Relaxed structures from a DFT study of a vacancy on an outer site of N in free-standing monolayer MoSi2N4

They can include metastable forms and reference structures, such as a clean host or a free molecule. Learned potentials proposed many of the starting structures, and made any amorphous part.

A slab (Mo36N143Si72, charge +2, net moment 1 μB), relaxed in r2SCAN+rVV10:
251
Lattice="17.3378 0 0 -8.6689 15.015 0 0 0 23" pbc="T T F"
N 1.445 0.834 8.023
N 4.337 0.834 8.028
N 7.225 0.835 8.04
N 10.114 0.835 8.044
N 13.002 0.835 8.041
N 15.891 0.834 8.029
N -0.001 3.339 8.029
N 2.891 3.339 8.028
N 5.78 3.337 8.039
N 8.669 3.337 8.046
N 11.558 3.337 8.046
N 14.447 3.337 8.039
N -1.446 5.84 8.041
N 1.445 5.842 8.034
N 4.335 5.84 8.041
N 7.224 5.839 8.046
N 10.114 5.839 8.047
N 13.003 5.839 8.046
N -2.89 8.342 8.044
N 0 8.342 8.041
N 2.89 8.342 8.041
N 5.78 8.342 8.044
N 8.669 8.342 8.046
N 11.558 8.342 8.046
N -4.334 10.844 8.04
N -1.445 10.844 8.041
N 1.445 10.844 8.041
N 4.334 10.844 8.041
N 7.224 10.844 8.041
N 10.114 10.844 8.039
N -5.778 13.345 8.028
N -2.888 13.346 8.034
N 0.001 13.347 8.041
N 2.889 13.347 8.041
N 5.777 13.346 8.034
N 8.668 13.345 8.028
Si -0.001 1.669 8.502
Si 2.891 1.669 8.501
Si 5.78 1.669 8.516
Si 8.669 1.669 8.524
Si 11.558 1.669 8.524
Si 14.447 1.669 8.516
Si -1.446 4.172 8.516
Si 1.445 4.173 8.507
Si 4.335 4.172 8.516
Si 7.224 4.171 8.524
Si 10.114 4.171 8.527
Si 13.003 4.171 8.525
Si -2.89 6.674 8.524
Si 0 6.675 8.519
Si 2.89 6.675 8.519
Si 5.78 6.674 8.524
Si 8.669 6.673 8.527
Si 11.558 6.673 8.527
Si -4.335 9.176 8.524
Si -1.445 9.176 8.522
Si 1.445 9.176 8.521
Si 4.334 9.176 8.522
Si 7.224 9.176 8.524
Si 10.114 9.176 8.524
Si -5.779 11.678 8.516
Si -2.889 11.678 8.518
Si 0 11.678 8.521
Si 2.889 11.678 8.521
Si 5.778 11.678 8.519
Si 8.669 11.678 8.516
Si -7.224 14.18 8.501
Si -4.333 14.18 8.507
Si -1.444 14.181 8.518
Si 1.445 14.181 8.522
Si 4.333 14.181 8.519
Si 7.222 14.18 8.507
N -0.003 1.67 10.246
N 2.893 1.671 10.245
N -7.224 14.177 10.245
N 5.778 1.671 10.261
N 8.668 1.67 10.267
N 11.559 1.67 10.267
N 14.449 1.671 10.261
N -1.446 4.169 10.261
N 1.445 4.173 10.251
N 4.336 4.169 10.261
N 7.223 4.17 10.268
N 10.114 4.171 10.269
N 13.004 4.17 10.268
N -2.89 6.672 10.267
N -0.001 6.673 10.262
N 2.89 6.673 10.262
N 5.78 6.672 10.267
N 8.669 6.673 10.269
N 11.558 6.673 10.269
N -4.336 9.176 10.266
N -1.446 9.176 10.264
N 1.445 9.176 10.263
N 4.335 9.176 10.264
N 7.225 9.176 10.267
N 10.114 9.177 10.268
N -5.782 11.678 10.26
N -2.89 11.679 10.261
N 0 11.679 10.263
N 2.89 11.679 10.263
N 5.78 11.679 10.261
N 8.671 11.678 10.261
N -4.332 14.18 10.25
N -1.445 14.182 10.261
N 1.445 14.182 10.264
N 4.335 14.182 10.262
N 7.222 14.18 10.251
Mo 2.892 -0.001 11.479
Mo 5.779 0.001 11.499
Mo 8.669 0.001 11.504
Mo 11.559 0.001 11.505
Mo 14.449 0.001 11.5
Mo 17.336 -0.001 11.48
Mo -1.445 2.503 11.501
Mo 1.445 2.505 11.48
Mo 4.334 2.503 11.5
Mo 7.223 2.502 11.508
Mo 10.114 2.503 11.509
Mo 13.004 2.502 11.508
Mo -2.889 5.005 11.508
Mo 0 5.004 11.499
Mo 2.89 5.004 11.499
Mo 5.778 5.005 11.508
Mo 8.668 5.005 11.51
Mo 11.559 5.005 11.51
Mo -4.335 7.508 11.508
Mo -1.445 7.507 11.505
Mo 1.445 7.507 11.503
Mo 4.334 7.507 11.505
Mo 7.224 7.508 11.508
Mo 10.114 7.508 11.51
Mo -5.779 10.011 11.508
Mo -2.89 10.01 11.504
Mo 0 10.01 11.503
Mo 2.89 10.01 11.504
Mo 5.779 10.011 11.504
Mo 8.669 10.011 11.508
Mo -7.224 12.513 11.5
Mo -4.335 12.513 11.499
Mo -1.446 12.513 11.502
Mo 1.445 12.513 11.504
Mo 4.335 12.513 11.503
Mo 7.225 12.513 11.499
N 0.03 1.651 12.731
N 2.861 1.652 12.73
N 5.772 1.666 12.748
N 8.667 1.667 12.748
N 11.56 1.667 12.749
N 14.455 1.666 12.748
N -1.439 4.166 12.748
N 1.444 4.164 12.736
N 4.328 4.165 12.748
N -2.888 6.673 12.748
N 0.001 6.67 12.743
N 2.889 6.67 12.743
N 5.777 6.673 12.748
N -4.334 9.179 12.748
N -1.445 9.176 12.745
N 1.445 9.175 12.744
N 4.334 9.176 12.745
N 7.224 9.179 12.748
N -5.781 11.686 12.747
N -2.892 11.681 12.743
N -0.001 11.679 12.743
N 2.89 11.679 12.744
N 5.781 11.681 12.743
N 8.671 11.686 12.748
N -7.224 14.216 12.73
N -4.341 14.185 12.736
N -1.448 14.182 12.743
N 1.445 14.181 12.745
N 4.337 14.182 12.744
N 7.23 14.185 12.736
N 7.221 4.169 12.75
N 10.114 4.17 12.751
N 13.006 4.169 12.751
N 8.668 6.674 12.751
N 11.559 6.674 12.751
N 10.114 9.18 12.75
Si -0.024 1.683 14.431
Si 2.91 1.679 14.432
Si -7.223 14.157 14.432
Si 5.783 1.672 14.486
Si 8.669 1.668 14.489
Si 11.558 1.668 14.489
Si 14.444 1.673 14.487
Si -1.451 4.172 14.486
Si 1.445 4.174 14.469
Si 4.339 4.171 14.486
Si 7.226 4.172 14.491
Si 10.114 4.171 14.491
Si 13.001 4.172 14.491
Si -2.89 6.674 14.489
Si 0 6.674 14.482
Si 2.889 6.674 14.482
Si 5.779 6.673 14.489
Si 8.669 6.673 14.491
Si 11.558 6.674 14.491
Si -4.334 9.176 14.488
Si -1.445 9.176 14.485
Si 1.445 9.176 14.483
Si 4.334 9.176 14.485
Si 7.224 9.176 14.489
Si 10.114 9.174 14.49
Si -5.781 11.673 14.486
Si -2.889 11.678 14.482
Si 0 11.679 14.483
Si 2.889 11.679 14.483
Si 5.778 11.679 14.482
Si 8.671 11.674 14.486
Si -4.331 14.179 14.469
Si -1.444 14.18 14.482
Si 1.445 14.181 14.485
Si 4.334 14.181 14.483
Si 7.221 14.18 14.47
N 4.315 0.831 14.971
N 7.218 0.833 14.972
N 10.114 0.833 14.971
N 13.009 0.834 14.972
N 15.912 0.833 14.972
N 0.012 3.321 14.971
N 2.877 3.319 14.97
N 5.776 3.334 14.976
N 8.667 3.335 14.974
N 11.56 3.335 14.974
N 14.451 3.335 14.977
N -1.442 5.835 14.971
N 1.445 5.832 14.965
N 4.33 5.834 14.971
N 7.222 5.838 14.974
N 10.114 5.839 14.974
N 13.005 5.839 14.974
N -2.889 8.342 14.971
N 0 8.34 14.967
N 2.889 8.34 14.967
N 5.778 8.342 14.971
N 8.668 8.343 14.973
N 11.559 8.344 14.973
N -4.336 10.85 14.971
N -1.446 10.846 14.967
N 1.445 10.844 14.966
N 4.336 10.846 14.967
N 10.114 10.848 14.976
N 7.226 10.85 14.971
N -0.002 13.347 14.967
N 2.891 13.348 14.967
N -5.787 13.365 14.97
N -2.895 13.35 14.965
N 5.785 13.351 14.966
N 8.677 13.367 14.971

A slab (Mo36N143Si72, charge +1), relaxed in r2SCAN+rVV10:
251
Lattice="17.3378 0 0 -8.6689 15.015 0 0 0 23" pbc="T T F"
N 1.445 0.834 8.019
N 4.337 0.834 8.023
N 7.225 0.835 8.032
N 10.114 0.835 8.035
N 13.002 0.835 8.033
N 15.89 0.834 8.023
N -0.001 3.339 8.023
N 2.891 3.339 8.023
N 5.781 3.338 8.032
N 8.669 3.338 8.036
N 11.558 3.338 8.036
N 14.447 3.338 8.032
N -1.446 5.84 8.033
N 1.445 5.842 8.027
N 4.335 5.84 8.033
N 7.225 5.839 8.036
N 10.114 5.839 8.037
N 13.002 5.839 8.036
N -2.89 8.341 8.035
N 0 8.343 8.032
N 2.89 8.343 8.032
N 5.78 8.341 8.035
N 8.669 8.341 8.036
N 11.558 8.341 8.036
N -4.334 10.843 8.032
N -1.444 10.844 8.031
N 1.445 10.844 8.031
N 4.334 10.844 8.032
N 7.224 10.843 8.032
N 10.114 10.843 8.031
N -5.778 13.345 8.023
N -2.887 13.345 8.027
N 0.001 13.347 8.031
N 2.889 13.347 8.032
N 5.777 13.345 8.027
N 8.667 13.345 8.023
Si -0.002 1.67 8.504
Si 2.891 1.67 8.504
Si 5.781 1.669 8.517
Si 8.67 1.669 8.523
Si 11.558 1.669 8.523
Si 14.446 1.669 8.517
Si -1.446 4.172 8.517
Si 1.445 4.174 8.509
Si 4.336 4.172 8.517
Si 7.225 4.172 8.524
Si 10.114 4.172 8.526
Si 13.002 4.172 8.524
Si -2.891 6.674 8.523
Si 0 6.675 8.519
Si 2.89 6.675 8.519
Si 5.78 6.674 8.524
Si 8.669 6.673 8.526
Si 11.558 6.673 8.525
Si -4.335 9.175 8.523
Si -1.445 9.176 8.521
Si 1.445 9.177 8.521
Si 4.334 9.176 8.522
Si 7.224 9.175 8.523
Si 10.114 9.175 8.524
Si -5.779 11.677 8.516
Si -2.889 11.677 8.519
Si 0 11.678 8.52
Si 2.889 11.678 8.521
Si 5.778 11.677 8.519
Si 8.668 11.677 8.517
Si -7.224 14.179 8.503
Si -4.332 14.18 8.508
Si -1.443 14.181 8.519
Si 1.445 14.181 8.522
Si 4.333 14.181 8.519
Si 7.222 14.18 8.508
N -0.004 1.671 10.243
N 2.893 1.671 10.243
N 1.445 4.174 10.248
N -7.224 14.177 10.243
N -4.332 14.18 10.247
N 7.221 14.18 10.248
N 5.779 1.671 10.257
N 8.668 1.67 10.262
N 11.559 1.67 10.262
N 14.448 1.671 10.257
N -1.447 4.17 10.257
N 4.336 4.17 10.257
N 7.223 4.171 10.263
N 10.114 4.171 10.264
N 13.004 4.171 10.263
N -2.891 6.672 10.262
N -0.001 6.673 10.257
N 2.89 6.673 10.257
N 5.78 6.673 10.262
N 8.669 6.673 10.264
N 11.558 6.673 10.264
N -4.336 9.176 10.261
N -1.446 9.176 10.259
N 1.445 9.176 10.258
N 4.335 9.176 10.259
N 7.225 9.176 10.262
N 10.114 9.177 10.263
N -5.781 11.678 10.257
N -2.89 11.678 10.257
N 0 11.679 10.258
N 2.89 11.679 10.258
N 5.78 11.678 10.257
N 8.671 11.678 10.257
N -1.445 14.182 10.257
N 1.445 14.182 10.259
N 4.334 14.182 10.257
Mo 2.892 -0.001 11.478
Mo 5.779 0.001 11.498
Mo 8.669 0 11.503
Mo 11.558 0 11.503
Mo 14.448 0.001 11.498
Mo 17.335 -0.001 11.478
Mo -1.446 2.503 11.499
Mo 1.445 2.506 11.479
Mo 4.335 2.503 11.499
Mo 7.224 2.502 11.506
Mo 10.114 2.503 11.507
Mo 13.003 2.502 11.506
Mo -2.889 5.005 11.506
Mo -0.001 5.005 11.498
Mo 2.89 5.005 11.498
Mo 5.779 5.005 11.506
Mo 8.669 5.005 11.508
Mo 11.559 5.005 11.508
Mo -4.335 7.507 11.507
Mo -1.445 7.508 11.503
Mo 1.445 7.507 11.501
Mo 4.335 7.508 11.503
Mo 7.224 7.508 11.507
Mo 10.114 7.508 11.508
Mo -5.779 10.011 11.506
Mo -2.89 10.01 11.503
Mo 0 10.01 11.502
Mo 2.89 10.01 11.502
Mo 5.779 10.01 11.503
Mo 8.669 10.011 11.506
Mo -7.224 12.512 11.498
Mo -4.335 12.512 11.498
Mo -1.445 12.513 11.501
Mo 1.445 12.513 11.502
Mo 4.335 12.513 11.501
Mo 7.224 12.512 11.498
N 0.028 1.652 12.731
N 2.861 1.652 12.731
N 5.773 1.667 12.749
N 14.455 1.667 12.749
N -1.44 4.166 12.749
N 1.445 4.165 12.737
N 4.33 4.166 12.749
N 0 6.671 12.745
N 2.889 6.671 12.745
N -4.334 9.178 12.75
N -1.445 9.176 12.747
N 1.445 9.175 12.746
N 4.334 9.176 12.747
N -5.781 11.685 12.748
N -2.892 11.68 12.745
N -0.001 11.679 12.746
N 2.89 11.679 12.746
N 5.781 11.68 12.745
N 8.671 11.685 12.749
N -7.224 14.214 12.73
N -4.34 14.184 12.736
N -1.447 14.182 12.745
N 1.445 14.181 12.747
N 4.337 14.182 12.745
N 7.23 14.184 12.737
N 8.667 1.667 12.75
N 11.56 1.667 12.75
N 7.222 4.17 12.752
N 10.114 4.17 12.752
N 13.005 4.17 12.752
N -2.888 6.673 12.75
N 5.777 6.673 12.75
N 8.668 6.674 12.752
N 11.559 6.674 12.752
N 7.224 9.178 12.75
N 10.114 9.179 12.752
Si -0.024 1.682 14.428
Si 2.913 1.681 14.428
Si -7.224 14.154 14.429
Si 5.784 1.673 14.482
Si 8.67 1.669 14.486
Si 11.558 1.669 14.486
Si 14.443 1.673 14.483
Si -1.451 4.173 14.483
Si 1.444 4.176 14.466
Si 4.341 4.173 14.483
Si 7.227 4.173 14.488
Si 10.114 4.171 14.489
Si 13 4.173 14.488
Si -2.89 6.674 14.486
Si 0 6.675 14.48
Si 2.889 6.675 14.48
Si 5.78 6.674 14.486
Si 8.669 6.673 14.489
Si 11.558 6.673 14.488
Si -4.334 9.175 14.486
Si -1.445 9.176 14.483
Si 1.445 9.176 14.482
Si 4.334 9.176 14.483
Si 7.224 9.175 14.486
Si 10.114 9.173 14.487
Si -5.781 11.672 14.482
Si -2.889 11.678 14.479
Si 0 11.678 14.481
Si 2.889 11.678 14.482
Si 5.778 11.678 14.48
Si 8.67 11.672 14.482
Si -4.331 14.179 14.466
Si -1.444 14.18 14.48
Si 1.445 14.181 14.483
Si 4.333 14.18 14.48
Si 7.22 14.178 14.466
N 4.315 0.832 14.974
N 7.219 0.833 14.977
N 10.114 0.833 14.977
N 13.008 0.834 14.977
N 15.912 0.832 14.974
N 0.011 3.322 14.974
N 2.878 3.322 14.974
N 5.777 3.335 14.981
N 8.668 3.336 14.98
N 11.559 3.336 14.98
N 14.451 3.335 14.981
N -1.442 5.835 14.977
N 1.445 5.833 14.97
N 4.331 5.835 14.977
N 7.223 5.839 14.98
N 10.114 5.839 14.98
N 13.004 5.839 14.98
N -2.889 8.342 14.977
N 0 8.34 14.974
N 2.889 8.34 14.974
N 5.778 8.342 14.978
N 8.668 8.343 14.98
N 11.559 8.343 14.979
N -4.337 10.849 14.976
N -1.446 10.845 14.973
N 1.445 10.844 14.973
N 4.336 10.846 14.974
N 7.226 10.849 14.977
N 10.114 10.847 14.98
N -2.895 13.35 14.97
N -0.002 13.347 14.973
N 2.891 13.347 14.973
N 5.785 13.35 14.97
N -5.787 13.365 14.974
N 8.676 13.365 14.973

A slab (Mo36N143Si72, net moment 1 μB), relaxed in r2SCAN+rVV10:
251
Lattice="17.3378 0 0 -8.6689 15.015 0 0 0 23" pbc="T T F"
N 1.447 0.836 8.015
N 4.338 0.836 8.016
N 7.228 0.835 8.019
N 10.116 0.834 8.021
N 13.005 0.834 8.023
N 15.893 0.834 8.018
N 0.001 3.339 8.019
N 2.892 3.34 8.016
N 5.784 3.34 8.017
N 8.674 3.339 8.02
N 11.563 3.338 8.024
N 14.45 3.337 8.026
N -1.445 5.839 8.029
N 1.445 5.841 8.022
N 4.337 5.842 8.019
N 7.228 5.843 8.02
N 10.118 5.842 8.025
N 13.006 5.84 8.029
N -2.891 8.342 8.031
N -0.002 8.341 8.027
N 2.889 8.342 8.023
N 5.781 8.345 8.022
N 8.672 8.345 8.025
N 11.56 8.344 8.029
N -4.335 10.845 8.03
N -1.446 10.844 8.027
N 1.443 10.843 8.024
N 4.333 10.844 8.022
N 7.225 10.846 8.023
N 10.115 10.847 8.027
N -5.777 13.347 8.02
N -2.888 13.347 8.022
N 0 13.346 8.022
N 2.888 13.346 8.022
N 5.777 13.346 8.018
N 8.669 13.347 8.019
Si 0.001 1.669 8.51
Si 2.893 1.671 8.508
Si 5.783 1.671 8.512
Si 8.672 1.67 8.515
Si 11.561 1.669 8.518
Si 14.449 1.668 8.519
Si -1.443 4.17 8.522
Si 1.447 4.172 8.514
Si 4.338 4.173 8.512
Si 7.229 4.174 8.514
Si 10.118 4.173 8.518
Si 13.006 4.172 8.523
Si -2.888 6.674 8.527
Si 0.001 6.673 8.522
Si 2.891 6.674 8.517
Si 5.782 6.676 8.516
Si 8.673 6.677 8.519
Si 11.562 6.676 8.524
Si -4.334 9.178 8.527
Si -1.445 9.176 8.524
Si 1.444 9.175 8.52
Si 4.334 9.176 8.518
Si 7.225 9.178 8.519
Si 10.116 9.179 8.524
Si -5.779 11.681 8.523
Si -2.89 11.68 8.523
Si -0.001 11.678 8.52
Si 2.888 11.678 8.518
Si 5.778 11.678 8.517
Si 8.669 11.68 8.52
Si -7.223 14.182 8.511
Si -4.333 14.183 8.514
Si -1.444 14.182 8.517
Si 1.445 14.181 8.518
Si 4.333 14.18 8.517
Si 7.222 14.18 8.513
N 0 1.669 10.244
N 2.897 1.673 10.242
N 5.785 1.673 10.247
N 8.673 1.671 10.249
N 1.448 4.17 10.249
N 4.34 4.174 10.247
N 7.232 4.176 10.248
N 5.783 6.677 10.25
N -7.224 14.182 10.244
N -4.333 14.184 10.249
N 7.215 14.176 10.246
N 11.561 1.67 10.252
N 14.449 1.668 10.254
N -1.441 4.165 10.258
N 10.121 4.175 10.253
N 13.01 4.172 10.258
N -2.887 6.672 10.262
N 0.001 6.67 10.257
N 2.89 6.672 10.252
N 8.676 6.679 10.253
N 11.565 6.678 10.259
N -4.335 9.18 10.262
N -1.446 9.175 10.259
N 1.443 9.174 10.255
N 4.333 9.174 10.252
N 7.226 9.178 10.253
N 10.118 9.182 10.259
N -5.783 11.685 10.259
N -2.892 11.681 10.257
N -0.003 11.678 10.255
N 2.886 11.676 10.253
N 5.775 11.676 10.252
N 8.669 11.681 10.255
N -1.445 14.182 10.252
N 1.443 14.181 10.252
N 4.33 14.179 10.251
Mo 2.891 0.007 11.486
Mo 5.78 0.005 11.494
Mo 8.668 0.002 11.495
Mo 11.556 0 11.496
Mo -1.44 2.496 11.5
Mo 1.451 2.501 11.486
Mo 4.343 2.507 11.489
Mo 7.231 2.507 11.491
Mo 10.117 2.506 11.495
Mo 13.005 2.502 11.499
Mo -2.882 5.002 11.507
Mo 0.005 4.998 11.5
Mo 2.894 5.003 11.494
Mo 5.786 5.009 11.491
Mo 8.676 5.01 11.495
Mo 11.565 5.008 11.501
Mo -4.33 7.511 11.507
Mo -1.442 7.505 11.503
Mo 1.445 7.504 11.499
Mo 4.335 7.506 11.496
Mo 7.228 7.51 11.495
Mo 10.119 7.513 11.502
Mo -5.779 10.019 11.507
Mo -2.89 10.013 11.503
Mo -0.002 10.009 11.5
Mo 2.887 10.008 11.498
Mo 5.777 10.008 11.496
Mo 8.669 10.013 11.5
Mo -7.228 12.522 11.502
Mo -4.338 12.52 11.501
Mo -1.447 12.515 11.499
Mo 1.441 12.512 11.497
Mo 4.33 12.51 11.496
Mo 7.22 12.511 11.496
Mo 5.775 15.013 11.496
Mo 8.664 15.013 11.477
N 0.021 1.642 12.731
N 2.893 1.67 12.731
N 5.789 1.676 12.735
N 8.673 1.673 12.737
N 11.557 1.669 12.74
N 14.446 1.665 12.743
N 1.452 4.159 12.739
N 4.345 4.175 12.736
N 7.233 4.176 12.736
N 10.119 4.174 12.741
N 13.009 4.169 12.747
N 0.003 6.667 12.744
N 2.891 6.668 12.741
N 5.784 6.675 12.738
N 8.674 6.677 12.741
N 11.563 6.677 12.748
N -1.445 9.176 12.746
N 1.443 9.172 12.743
N 4.332 9.172 12.741
N 7.224 9.175 12.74
N 10.115 9.183 12.747
N -2.893 11.684 12.744
N -0.004 11.679 12.743
N 2.885 11.676 12.741
N 5.774 11.674 12.74
N 8.664 11.68 12.744
N -7.236 14.216 12.732
N -4.34 14.193 12.739
N -1.448 14.185 12.741
N 1.44 14.181 12.741
N 4.328 14.179 12.74
N 7.218 14.178 12.739
N -1.432 4.154 12.751
N -2.883 6.67 12.751
N -4.334 9.184 12.751
N -5.787 11.699 12.752
Si 0.022 1.512 14.457
Si 2.938 1.688 14.464
Si 5.808 1.682 14.469
Si 8.677 1.672 14.472
Si 11.553 1.667 14.474
Si 14.43 1.66 14.479
Si -1.418 4.117 14.488
Si 1.454 4.132 14.475
Si 4.359 4.185 14.47
Si 7.24 4.18 14.47
Si 10.123 4.175 14.475
Si 13.011 4.168 14.482
Si -2.88 6.661 14.487
Si 0.002 6.653 14.479
Si 2.886 6.659 14.476
Si 5.785 6.678 14.472
Si 8.677 6.68 14.476
Si 11.565 6.678 14.483
Si -4.341 9.191 14.487
Si -1.45 9.172 14.481
Si 1.437 9.166 14.477
Si 4.326 9.167 14.476
Si 7.22 9.173 14.475
Si 10.115 9.186 14.482
Si -5.811 11.73 14.489
Si -2.905 11.689 14.479
Si -0.012 11.676 14.477
Si 2.877 11.671 14.476
Si 5.764 11.667 14.475
Si 8.654 11.673 14.48
Si -4.36 14.207 14.476
Si -1.457 14.184 14.476
Si 1.433 14.178 14.476
Si 4.316 14.173 14.475
Si 7.194 14.164 14.479
Si -7.341 14.292 14.459
N 7.238 0.838 14.969
N 10.112 0.832 14.971
N 12.986 0.826 14.971
N 15.846 0.81 14.985
N 4.379 0.852 14.976
N 0.038 3.233 14.967
N 5.8 3.348 14.966
N 8.679 3.341 14.968
N 11.563 3.336 14.972
N 14.451 3.324 14.979
N 2.925 3.357 14.975
N -1.433 5.803 14.976
N 1.444 5.811 14.968
N 4.344 5.846 14.97
N 7.232 5.846 14.969
N 10.12 5.843 14.973
N 13.008 5.836 14.979
N -2.894 8.339 14.978
N -0.006 8.328 14.973
N 2.882 8.33 14.971
N 5.777 8.341 14.971
N 8.67 8.347 14.973
N 11.558 8.348 14.979
N -1.459 10.845 14.973
N 1.432 10.836 14.972
N 4.32 10.834 14.971
N 7.21 10.836 14.971
N -4.359 10.873 14.976
N 10.104 10.855 14.979
N -0.013 13.345 14.971
N 2.874 13.339 14.971
N 5.752 13.331 14.97
N 8.629 13.326 14.985
N -5.847 13.432 14.968
N -2.912 13.359 14.968
